Relaxed structures from a DFT study of the hcp Ru(0001) / about 10 Å of melt-quenched TiN / hcp Ru(0001) junction

They can include metastable forms and reference structures, such as a clean host or a free molecule. Learned potentials proposed many of the starting structures, and made any amorphous part.

One of the parted halves (N35Ru60Ti35, net moment 0.8 μB), relaxed in r2SCAN with the first 24 atoms held:
130
Lattice="9.3681 0 0 -4.6841 8.113 0 0 0 43" pbc="T T F"
Ru 0.466 1.111 34.126
Ru 5.15 1.111 34.126
Ru 2.808 2.463 34.126
Ru 7.492 2.463 34.126
Ru 0.466 3.815 34.126
Ru 5.15 3.815 34.126
Ru -1.876 5.168 34.126
Ru 2.808 5.168 34.126
Ru 0.466 6.52 34.126
Ru 5.15 6.52 34.126
Ru -1.876 7.872 34.126
Ru 2.808 7.872 34.126
Ru 3.589 1.111 36.257
Ru 8.273 1.111 36.257
Ru 1.247 2.463 36.257
Ru 5.931 2.463 36.257
Ru -1.095 3.815 36.257
Ru 3.589 3.815 36.257
Ru 1.247 5.168 36.257
Ru 5.931 5.168 36.257
Ru -1.095 6.52 36.257
Ru 3.589 6.52 36.257
Ru -3.437 7.872 36.257
Ru 1.247 7.872 36.257
N 4.565 2.906 16.78
Ti 4.468 0.931 16.863
N -0.371 6.776 16.935
N 3.175 6.212 17.031
Ti -2.462 7.396 17.089
Ti 3.181 4.351 17.22
Ti -0.362 4.718 17.151
Ti 5.966 4.287 17.316
N 0.503 0.361 17.496
N -1.716 3.409 17.496
N 1.34 3.841 17.531
Ti 1.496 6.897 17.679
N 6.115 0.724 17.93
Ti 1.624 1.847 17.993
Ti 7.902 1.489 18.193
Ti 4.544 6.768 18.382
N 3.298 0.797 18.465
N -2.784 5.964 18.476
Ti 4.963 2.388 18.916
N 4.127 4.469 18.86
Ti -0.941 6.881 19.081
N 1.053 6.439 19.493
Ti -1.938 4.231 19.616
Ti 1.14 4.202 19.677
N 1.356 2.143 19.829
N 6.944 2.194 19.91
N 3.704 8.044 19.915
Ti 6.482 0.083 20.272
N 4.504 6.984 20.4
Ti 2.971 1.174 20.47
Ti -0.394 1.96 20.683
Ti 4.045 4.828 20.747
N 4.09 2.655 21.044
N -0.419 3.925 21.002
Ti -3.037 6.688 21.124
N -1.14 7.433 21.094
N 6.088 4.777 21.199
Ti 0.241 5.88 21.306
N 2.162 4.75 21.373
Ti 5.954 2.82 21.5
N 1.651 7.528 22.158
N -0.532 1.404 22.504
Ti 2.972 3.061 22.82
Ti 7.061 0.98 23.082
Ti 2.16 5.873 23.091
Ti -0.448 3.533 23.152
N -2.903 6.906 23.209
Ti -1.016 7.443 23.202
N 6.78 3.165 23.292
N 3.965 4.717 23.28
Ti 5.862 4.975 23.304
N 0.121 5.514 23.313
Ti 1.037 0.801 23.373
N 3.399 1.169 23.924
N 1.263 2.747 24.02
N 6.537 1.026 24.927
N 0.179 0.171 24.99
N 2.311 6.03 25.019
Ti 6.587 3.093 25.338
Ti 0.252 5.442 25.342
N -0.893 3.782 25.392
Ti 3.867 4.829 25.396
N 5.873 5.104 25.361
Ti -2.941 6.948 25.385
N -0.914 6.968 25.385
Ti 2.724 2.32 25.459
Ti 4.785 0.628 25.668
Ti 0.063 2.088 25.711
Ti 3.058 7.763 25.691
N 4.576 2.809 26.017
Ru 5.945 5.228 27.522
Ru -1.075 3.813 27.595
Ru -1.08 6.592 27.589
Ru 3.595 3.788 27.719
Ru 3.545 1.104 27.839
Ru 5.872 2.447 27.778
Ru 1.267 2.461 27.767
Ru 1.284 5.16 27.776
Ru 3.591 6.487 27.829
Ru -3.457 7.899 27.777
Ru 1.293 7.852 27.837
Ru 8.235 1.121 27.856
Ru -1.883 5.173 29.747
Ru 0.447 3.836 29.837
Ru 0.451 6.494 29.844
Ru 5.17 6.509 29.836
Ru -1.888 7.854 29.83
Ru 0.465 1.112 29.911
Ru 5.156 1.114 29.907
Ru 2.807 2.473 29.942
Ru 7.472 2.495 29.861
Ru 5.16 3.834 29.858
Ru 2.799 5.154 29.903
Ru 2.813 7.867 29.93
Ru 3.582 1.097 32.002
Ru 8.264 1.124 32.005
Ru 1.235 2.475 31.994
Ru 5.93 2.471 32.003
Ru -1.103 3.83 31.987
Ru 3.599 3.818 32
Ru 1.242 5.164 32.005
Ru 5.948 5.174 31.973
Ru -1.106 6.504 31.97
Ru 3.6 6.514 32.008
Ru -3.437 7.864 31.998
Ru 1.233 7.86 31.999

One of the parted halves (Ru60), relaxed in r2SCAN with the first 24 atoms held:
60
Lattice="9.3681 0 0 -4.6841 8.113 0 0 0 43" pbc="T T F"
Ru 3.123 0 6.5
Ru 7.807 0 6.5
Ru 0.781 1.352 6.5
Ru 5.465 1.352 6.5
Ru -1.561 2.704 6.5
Ru 3.123 2.704 6.5
Ru 0.781 4.057 6.5
Ru 5.465 4.057 6.5
Ru -1.561 5.409 6.5
Ru 3.123 5.409 6.5
Ru -3.903 6.761 6.5
Ru 0.781 6.761 6.5
Ru 0 0 8.631
Ru 4.684 0 8.631
Ru 2.342 1.352 8.631
Ru 7.026 1.352 8.631
Ru 0 2.704 8.631
Ru 4.684 2.704 8.631
Ru -2.342 4.057 8.631
Ru 2.342 4.057 8.631
Ru 0 5.409 8.631
Ru 4.684 5.409 8.631
Ru -2.342 6.761 8.631
Ru 2.342 6.761 8.631
Ru 3.118 0.001 10.762
Ru 7.802 0.001 10.762
Ru 0.776 1.353 10.762
Ru 5.46 1.353 10.762
Ru 3.118 2.705 10.762
Ru 7.802 2.705 10.762
Ru 0.775 4.057 10.762
Ru 5.46 4.057 10.762
Ru -1.567 5.409 10.762
Ru 3.118 5.409 10.762
Ru 0.775 6.762 10.762
Ru 5.459 6.761 10.762
Ru 4.681 0.001 12.909
Ru 9.365 0.001 12.909
Ru 2.339 1.353 12.909
Ru 7.023 1.353 12.909
Ru -0.003 2.706 12.909
Ru 4.681 2.706 12.909
Ru 2.339 4.058 12.909
Ru 7.023 4.058 12.909
Ru -0.003 5.41 12.909
Ru 4.681 5.41 12.909
Ru -2.345 6.762 12.909
Ru 2.339 6.762 12.909
Ru 3.118 0.002 14.959
Ru 7.802 0.001 14.959
Ru 0.776 1.354 14.959
Ru 5.46 1.354 14.959
Ru 3.118 2.706 14.96
Ru 7.802 2.706 14.96
Ru 0.776 4.058 14.959
Ru 5.46 4.058 14.959
Ru -1.566 5.41 14.959
Ru 3.117 5.411 14.959
Ru 0.776 6.763 14.959
Ru 5.46 6.763 14.959

One of the parted halves (N35Ru60Ti35), relaxed in r2SCAN with the first 24 atoms held:
130
Lattice="9.3681 0 0 -4.6841 8.113 0 0 0 43" pbc="T T F"
Ru 3.34 0.094 33.738
Ru 8.024 0.094 33.738
Ru 0.998 1.446 33.738
Ru 5.682 1.446 33.738
Ru -1.344 2.799 33.738
Ru 3.34 2.799 33.738
Ru 0.998 4.151 33.738
Ru 5.682 4.151 33.738
Ru -1.344 5.503 33.738
Ru 3.34 5.503 33.738
Ru -3.686 6.855 33.738
Ru 0.998 6.855 33.738
Ru 1.779 0.094 35.869
Ru 6.463 0.094 35.869
Ru -0.563 1.446 35.869
Ru 4.121 1.446 35.869
Ru 1.779 2.799 35.869
Ru 6.463 2.799 35.869
Ru -0.563 4.151 35.869
Ru 4.121 4.151 35.869
Ru -2.905 5.503 35.869
Ru 1.779 5.503 35.869
Ru -0.563 6.855 35.869
Ru 4.121 6.855 35.869
N 0.43 4.159 16.946
N 2.592 6.391 16.945
N 7.607 2.121 17.277
Ti 0.186 2.303 17.266
N -1.396 6.393 17.267
N 0.911 0.387 17.386
Ti -1.614 4.394 17.385
N 5.755 4.542 17.446
Ti 0.682 6.008 17.437
Ti 3.136 0.584 17.513
Ti 3.472 7.973 17.461
N 3.52 2.601 17.633
Ti 5.574 2.574 17.622
Ti 3.768 4.935 17.577
Ti -3.319 6.569 17.721
N 0.059 8.107 18.512
Ti 2.078 3.459 18.905
N 0.233 2.623 19.22
N 7.836 0.096 19.331
N 0.718 5.561 19.311
Ti 7.675 2.098 19.407
N 5.666 2.521 19.514
N 3.706 4.731 19.532
Ti -1.198 6.605 19.477
Ti 1.144 0.773 19.615
Ti 5.985 4.477 19.653
N -3.249 6.643 19.75
Ti 4.039 1.432 19.797
Ti 1.437 7.394 20.045
Ti 4.112 6.61 20.059
N 2.497 2.362 20.58
Ti -0.131 4.193 20.593
N -1.861 3.288 21.086
N 5.281 0.57 21.161
Ti 3.057 4.197 21.415
N 2.604 6.331 21.386
N 0.332 0.393 21.546
N -0.835 6.12 21.559
Ti -2.831 7.052 21.719
Ti 5.76 2.382 21.787
Ti 1.753 1.691 22.338
N 0.925 3.675 22.344
Ti -0.922 1.719 22.474
Ti -1.981 4.617 22.65
Ti 1.143 5.726 22.618
Ti -0.38 8.047 22.65
Ti 4.072 6.769 22.82
N 5.808 5.649 22.956
N 2.379 0.079 23.414
N 4.533 1.866 23.435
N 6.941 2.873 23.605
N 3.01 5.034 23.551
N 8.013 0.316 23.774
N 0.975 7.283 23.882
Ti 4.546 3.873 24.157
N -1.086 5.234 24.243
Ti 6.25 1.11 24.427
Ti 1.536 3.69 24.496
Ti -2.806 6.58 24.709
Ti 3.284 1.27 24.936
Ti 2.739 6.628 24.972
Ti 0.142 0.834 25.073
N 4.7 6.871 25.137
Ti -1.66 3.655 25.255
Ti -0.003 6.338 25.335
N 3.141 3.153 25.529
N 0.147 2.846 25.8
N 5.753 4.245 25.937
N -1.433 7.573 25.857
N 5.42 1.333 26.147
Ru 4.061 4.186 27.14
Ru 1.833 2.784 27.161
Ru 4.161 6.91 27.238
Ru 1.843 0.023 27.27
Ru 6.479 0.037 27.255
Ru -0.59 1.487 27.307
Ru 6.385 2.765 27.29
Ru 1.756 5.54 27.299
Ru -0.483 4.175 27.412
Ru -2.867 5.457 27.367
Ru 4.065 1.421 27.556
Ru -0.623 6.841 27.604
Ru 8.023 0.107 29.397
Ru 0.987 1.454 29.442
Ru 3.363 5.506 29.4
Ru -3.677 6.858 29.434
Ru -1.372 2.798 29.5
Ru 3.322 2.856 29.468
Ru 1.039 4.137 29.496
Ru 5.66 4.142 29.481
Ru -1.366 5.466 29.544
Ru 1.054 6.86 29.476
Ru 3.296 0.117 29.6
Ru 5.713 1.441 29.553
Ru 1.744 0.09 31.604
Ru 6.484 0.09 31.626
Ru -0.561 1.44 31.612
Ru 4.119 1.464 31.636
Ru 1.787 2.794 31.594
Ru 6.458 2.806 31.623
Ru -0.55 4.141 31.617
Ru 4.115 4.163 31.619
Ru -2.925 5.498 31.629
Ru 1.794 5.506 31.597
Ru -0.557 6.847 31.63
Ru 4.114 6.861 31.594
